Relaxed structures: amorphous Bi65Ba35 oxide

A learned potential made each cell by melting and quenching, and DFT then relaxed it at 0 K.

A cell of the glass, with its volume free (Ba15Bi28O57), relaxed in r2SCAN+rVV10:
100
Lattice="12.8601 0 0 0 12.8601 0 0 0 12.8601" pbc="T T T"
Bi 9.317 7.331 0.262
Bi 3.996 9.751 0.404
O 5.007 2.777 0.494
O 8.96 5.38 0.914
O 5.58 7.241 0.874
Bi 4.367 0.758 0.997
Bi 8.369 1.705 1.177
Ba 6.329 4.719 1.392
Ba 11.512 0.3 1.495
O 1.032 5.047 1.586
O 2.063 9.149 1.601
O 4.887 11.302 1.579
O 8.418 12.442 1.635
O 0.081 2.366 1.798
Bi 2.021 3.174 1.925
Ba 12.594 7.558 2.101
O 7.583 9.77 2.111
O 6.008 0.86 2.25
O 12.597 10.797 2.281
O 10.031 7.978 2.515
Bi 9.617 10.077 2.594
O 9.726 1.927 2.823
O 3.925 5.754 2.819
Bi 4.949 7.589 2.806
Bi 6.704 11.712 2.753
Bi 1.529 10.387 3.241
O 7.318 3.609 3.453
Bi 11.703 3.569 3.593
Ba 8.913 5.827 3.724
O 6.506 6.622 3.793
O 2.354 3.835 4.118
Bi 1.99 5.965 4.05
O 0.889 8.737 4.278
O 9.054 10.262 4.635
Bi 8.387 2.334 4.666
O 12.722 5.053 4.836
O 12.663 2.207 4.856
O 9.969 3.696 4.962
Ba 5.119 4.419 4.958
Bi 7.396 8.867 4.961
O 8.782 7.517 5.732
O 3.046 6.263 5.844
Bi 1.122 3.401 6.083
O 2.158 1.435 6.298
O 7.364 3.652 6.268
Bi 10.908 8.524 6.33
Ba 12.752 0.156 6.655
Ba 1.803 8.684 6.748
O 6.917 9.59 6.889
O 4.316 3.382 7.236
O 12.528 9.971 7.226
Ba 10.38 4.302 7.43
Ba 8.353 11.831 7.591
O 12.479 2.739 7.729
O 10.952 6.9 7.679
Bi 3.633 1.506 7.756
O 9.833 9.543 7.835
O 10.73 12.328 7.843
O 8.784 1.82 8.164
Bi 7.067 2.948 8.203
Ba 3.552 5.612 8.334
Ba 8.292 7.424 8.345
Bi 5.514 9.55 8.562
O 5.31 7.468 8.706
O 3.048 9.922 8.754
O 8.079 4.697 8.945
O 1.571 7.249 8.866
Bi 11.44 10.703 8.95
O 0.195 12.612 9.227
O 2.47 2.138 9.382
Bi 0.427 3.738 9.549
O 6.332 12.008 9.627
O 7.281 9.266 9.918
Ba 10.528 1.11 10.035
O 11.241 4.326 9.998
Ba 11.917 7.066 10.127
O 9.24 11.647 10.117
Bi 2.435 8.583 10.217
Bi 4.362 12 10.49
O 0.54 9.368 10.695
Bi 1.25 0.534 10.803
O 12.835 2.229 10.972
Bi 8.613 4.482 11.02
O 3.928 5.434 11.03
O 8.778 6.571 10.997
Bi 7.568 11.009 11.124
Ba 6.009 7.143 11.256
O 4.95 10.112 11.251
Bi 4.521 3.364 11.359
O 0.646 5.438 11.352
O 6.533 4.483 11.553
O 5.269 0.243 12.029
O 12.667 12.328 12.157
O 2.526 11.07 12.383
O 2.583 3.653 12.554
Bi 2.282 5.752 12.552
Bi 0.482 10.388 12.647
O 9.992 1.698 12.694
Ba 11.727 4.042 12.767
O 11.326 6.991 12.778

A cell of the glass, with its volume free (Ba15Bi28O57), relaxed in r2SCAN+rVV10:
100
Lattice="13.0002 0 0 0 13.0002 0 0 0 13.0002" pbc="T T T"
O 2.517 7.832 0.015
Bi 7.695 11.602 0.026
O 2.53 11.483 0.102
O 6.663 2.641 0.254
Bi 4.256 6.897 0.763
Ba 0.588 9.53 0.823
O 5.737 11.529 0.797
O 0.204 12.926 0.811
O 8.508 0.234 1.172
Ba 9.508 8.391 1.243
O 5.513 8.575 1.185
Bi 8.359 2.401 1.284
Ba 10.967 12.186 1.349
O 3.746 1.114 2.143
O 7.894 10.408 2.25
O 11.529 9.725 2.334
Ba 2.012 12.349 2.529
Bi 5.844 10.172 2.569
O 8.693 6.456 2.736
O 2.259 9.65 2.885
O 7.662 2.329 3.227
Bi 6.762 6.417 3.397
Bi 4.516 1.814 3.898
O 10.76 12.099 3.993
Ba 8.179 12.893 4.011
Bi 2.023 8.095 4.157
O 6.478 8.405 4.237
Bi 11.471 9.942 4.343
O 5.526 0.025 4.481
Ba 9.284 4.007 4.502
O 0.222 11.159 4.711
Bi 12.152 0.433 4.842
O 0.028 8.334 4.799
O 2.846 0.816 4.91
O 10.453 1.717 5.084
O 7.369 5.6 5.18
Bi 3.699 12.001 5.602
O 2.519 9.042 5.999
Bi 5.917 9.089 6.225
Bi 9.007 7.383 6.265
O 10.509 5.516 6.368
Bi 0.763 10.125 6.64
O 4.658 2.541 6.669
Bi 2.402 3.479 6.691
O 8.633 12.826 6.671
Bi 6.287 1.173 6.826
O 11.906 12.809 6.847
O 8.148 2.961 6.898
Bi 12.283 6.725 7.105
O 5.29 7.359 7.114
O 7.817 9.094 7.119
O 2.072 11.712 7.143
Ba 6.046 4.771 7.179
O 0.953 5.067 7.191
O 10.68 8.334 7.24
Bi 9.768 1.489 7.253
O 4.824 12.483 7.331
Ba 9.95 10.809 7.622
O 1.406 2.053 7.858
Ba 2.868 6.926 7.894
O 8.403 6.319 8.044
Bi 9.675 4.644 8.288
O 0.636 8.288 8.424
Bi 0.266 0.137 8.509
O 3.32 4.305 8.461
Bi 4.034 10.567 8.766
O 6.271 1.22 8.967
O 11.522 5.759 8.982
Ba 3.657 1.338 9.28
O 11.686 11.749 9.424
O 9.037 0.826 9.49
O 11.95 1.521 9.524
Bi 7.246 12.265 9.545
Ba 0.438 3.815 9.613
O 6.099 5.171 9.682
O 3.16 8.729 9.855
O 5.839 10.276 9.893
Ba 6.968 7.64 10.005
O 3.306 11.827 10.202
Bi 1.155 8.531 10.431
O 9.191 11.199 10.374
Bi 10.649 0.136 10.642
O 9.333 4.761 10.552
Bi 4.254 4.907 10.57
O 1.244 6.422 10.644
Ba 7.316 2.913 10.73
Bi 10.465 9.559 10.867
O 4.732 2.976 11.062
Bi 10.837 6.125 11.067
O 6.865 12.931 11.508
O 2.202 1.351 11.55
O 8.945 8.344 11.663
O 12.22 4.713 11.831
Bi 1.193 12.608 11.924
O 5.178 6.685 11.957
Ba 4.278 9.993 12.102
Bi 0.826 5.922 12.698
O 11.032 10.374 12.652
Ba 4.601 1.013 12.828
O 12.445 7.419 12.897

A cell of the glass, with its volume free (Ba15Bi28O57), relaxed in r2SCAN+rVV10:
100
Lattice="12.774 0 0 0 12.774 0 0 0 12.774" pbc="T T T"
Bi 5.654 6.142 0.065
Ba 10.762 5.465 0.189
O 7.284 9.763 0.185
O 7.831 5.316 0.285
Ba 4.87 2.451 0.437
O 0.342 4.244 0.385
O 10.352 0.165 0.675
Bi 8.888 8.604 0.812
Bi 11.753 11.391 0.853
O 5.278 4.875 1.643
Bi 1.962 7.497 1.575
O 7.216 2.428 1.705
O 12.221 1.936 1.869
O 2.485 2.53 1.899
O 9.899 4.056 2.184
Bi 7.575 4.43 2.248
O 4.809 0.566 2.443
O 3.558 8.481 2.413
Bi 0.737 3.556 2.519
Ba 5.888 9.621 2.452
Bi 10.28 1.495 2.593
O 10.889 6.763 2.727
O 9.187 9.491 2.659
O 2.073 5.822 2.778
O 6.922 7.34 2.808
Bi 6.811 0.551 3.023
Bi 11.415 8.751 3.154
Bi 2.879 1.109 3.525
O 11.176 12.595 3.647
Ba 4.564 6.263 3.866
Bi 10.583 4.706 4.113
O 6.686 11.381 4.144
O 0.743 8.374 4.173
Ba 2.656 10.194 4.285
O 1.135 2.26 4.415
Bi 8.164 7.325 4.527
O 10.628 2.553 4.618
O 3.905 2.51 4.792
Bi 0.758 6.357 4.79
Ba 9.335 11.138 4.809
O 6.751 1.501 4.905
O 8.674 4.973 4.867
O 4.829 9.068 4.979
O 10.728 9.02 5.062
Bi 12.308 0.848 5.335
O 0.89 11.825 5.54
O 2.6 6.232 5.693
O 7.778 9.271 5.699
O 3.789 12.551 5.741
O 6.518 6.605 5.814
Bi 5.994 10.409 6.04
Bi 5.024 1.438 6.243
Ba 2.114 3.647 6.408
Ba 8.793 2.196 6.532
O 12.591 6.708 6.774
Ba 12.636 9.296 6.758
O 10.505 0.111 6.882
O 2.463 9.879 6.856
Bi 6.729 4.925 7.179
Ba 4.079 7.658 7.337
Bi 2.097 11.896 7.278
O 4.621 4.911 7.364
O 0.53 1.405 7.597
Bi 8.115 7.933 7.797
O 6.308 9.031 7.964
O 3.283 2.351 8.18
O 7.494 0.68 8.259
O 12.691 11.331 8.432
O 9.104 3.886 8.451
Bi 8.284 11.389 8.533
Bi 11.613 0.32 8.672
Bi 0.529 6.223 8.755
O 6.959 6.309 8.784
O 6.03 3.029 9.006
Bi 11.035 3.925 9.171
O 0.725 8.251 9.292
O 8.774 9.143 9.446
Bi 4.279 4.049 9.484
O 11.343 6.015 9.518
Bi 5.846 0.81 9.641
Bi 2.038 1.56 9.669
O 9.835 11.945 9.837
O 3.85 7.809 9.949
O 6.791 11.434 10.037
Ba 11.368 9.833 10.302
O 1.023 3.317 10.358
Ba 6.227 8.963 10.513
Ba 7.822 3.736 10.796
O 3.688 2.245 10.858
Bi 2.181 8.144 11.036
O 1.098 6.267 11.091
O 10.482 3.554 11.164
O 6.781 1.353 11.405
O 5.353 4.603 11.483
O 12.514 11.851 11.775
Bi 2.034 4.568 11.957
Ba 12.124 1.791 12.106
Ba 8.31 12.139 12.091
O 10.412 9.915 12.744
O 3.186 6.729 12.758

A cell of the glass, with its volume free (Ba15Bi28O57), relaxed in r2SCAN+rVV10:
100
Lattice="12.8633 0 0 0 12.8633 0 0 0 12.8633" pbc="T T T"
O 3.615 7.558 0.001
O 3.599 1.942 0.134
O 12.339 4.847 0.063
Bi 2.684 5.625 0.206
O 0.844 7.586 0.319
O 0.983 0.492 0.495
O 10.808 1.203 0.836
Bi 11.879 6.778 1.021
Bi 1.731 2.311 1.128
O 4.543 10.156 1.132
Bi 2.56 9.067 1.162
O 11.815 9.332 1.219
Ba 5.645 3.181 1.352
Bi 9.663 9.503 1.376
Bi 11.98 12.481 1.38
Ba 8.272 0.456 1.491
Bi 3.861 12.589 1.667
O 5.712 0.545 2.056
O 3.864 5.113 2.126
Ba 11.218 3.317 2.186
O 9.903 11.388 2.179
O 8.409 3.201 2.354
O 2.876 1.451 2.699
O 12.297 5.94 2.845
O 2.881 7.772 2.948
Bi 4.749 6.786 3.024
O 9.879 8.478 3.129
O 12.24 1.358 3.694
O 3.601 11.77 3.715
O 5.785 3.163 4.074
Ba 11.272 10.457 4.334
Bi 8.06 3.297 4.404
Ba 1.474 6.031 4.413
Ba 5.695 0.387 4.649
O 8.24 1.231 4.714
O 10.363 3.705 4.668
Ba 10.176 6.484 4.711
Bi 3.022 10.064 4.822
Ba 1.711 0.562 4.877
O 4.279 6.128 4.884
Bi 3.97 3.682 4.977
O 1.044 10.696 5.025
Bi 11.557 2.196 5.458
O 0.348 3.534 5.537
O 9.184 10.999 5.665
O 3.854 1.726 5.817
O 12.314 6.41 6.203
O 10.799 8.682 6.188
O 8.55 6.668 6.741
O 3.417 11.002 6.673
Bi 8.621 12.722 6.742
O 6.593 12.354 6.931
O 4.677 4.305 6.951
Bi 8.897 9.224 7.101
O 1.869 5.66 7.212
Bi 6.465 6.643 7.282
Bi 12.824 4.778 7.393
O 1.217 0.138 7.575
Bi 1.312 10.97 7.726
Bi 6.501 3.121 7.782
Bi 12.072 8.081 7.82
Ba 3.9 0.502 8.03
Ba 5.623 10.171 8.402
O 8.802 11.159 8.446
Bi 3.361 4.979 8.538
O 8.345 2.06 8.57
O 6.867 5.029 8.663
O 4.262 6.795 8.829
O 7.042 7.94 8.843
O 10.226 8.745 8.829
O 11.813 6.249 8.902
Bi 10.327 2.13 9.065
O 5.408 2.367 9.348
O 12.238 10.985 9.265
Ba 9.234 6.2 9.415
O 2.743 10.744 9.395
O 5.296 12.125 9.861
Bi 10.269 10.962 9.986
O 10.237 0.353 10.158
O 2.806 0.672 10.414
Ba 2.635 8.228 10.364
O 10.069 3.609 10.515
Ba 7.28 0.565 10.571
Ba 0.287 0.327 10.729
O 1.777 5.774 10.803
Bi 0.062 4.554 10.928
Bi 3.462 2.675 10.99
Ba 5.882 6.482 10.992
O 4.935 9.493 10.995
Bi 3.704 11.627 11.105
O 1.297 2.905 11.538
O 8.073 5.539 11.752
Bi 12.55 9.53 12.04
O 4.311 4.718 12.057
O 1.674 10.123 12.1
O 11.811 11.52 12.29
O 7.504 2.397 12.377
Bi 9.006 3.823 12.432
O 7.04 11.53 12.552
Bi 6.161 9.681 12.724
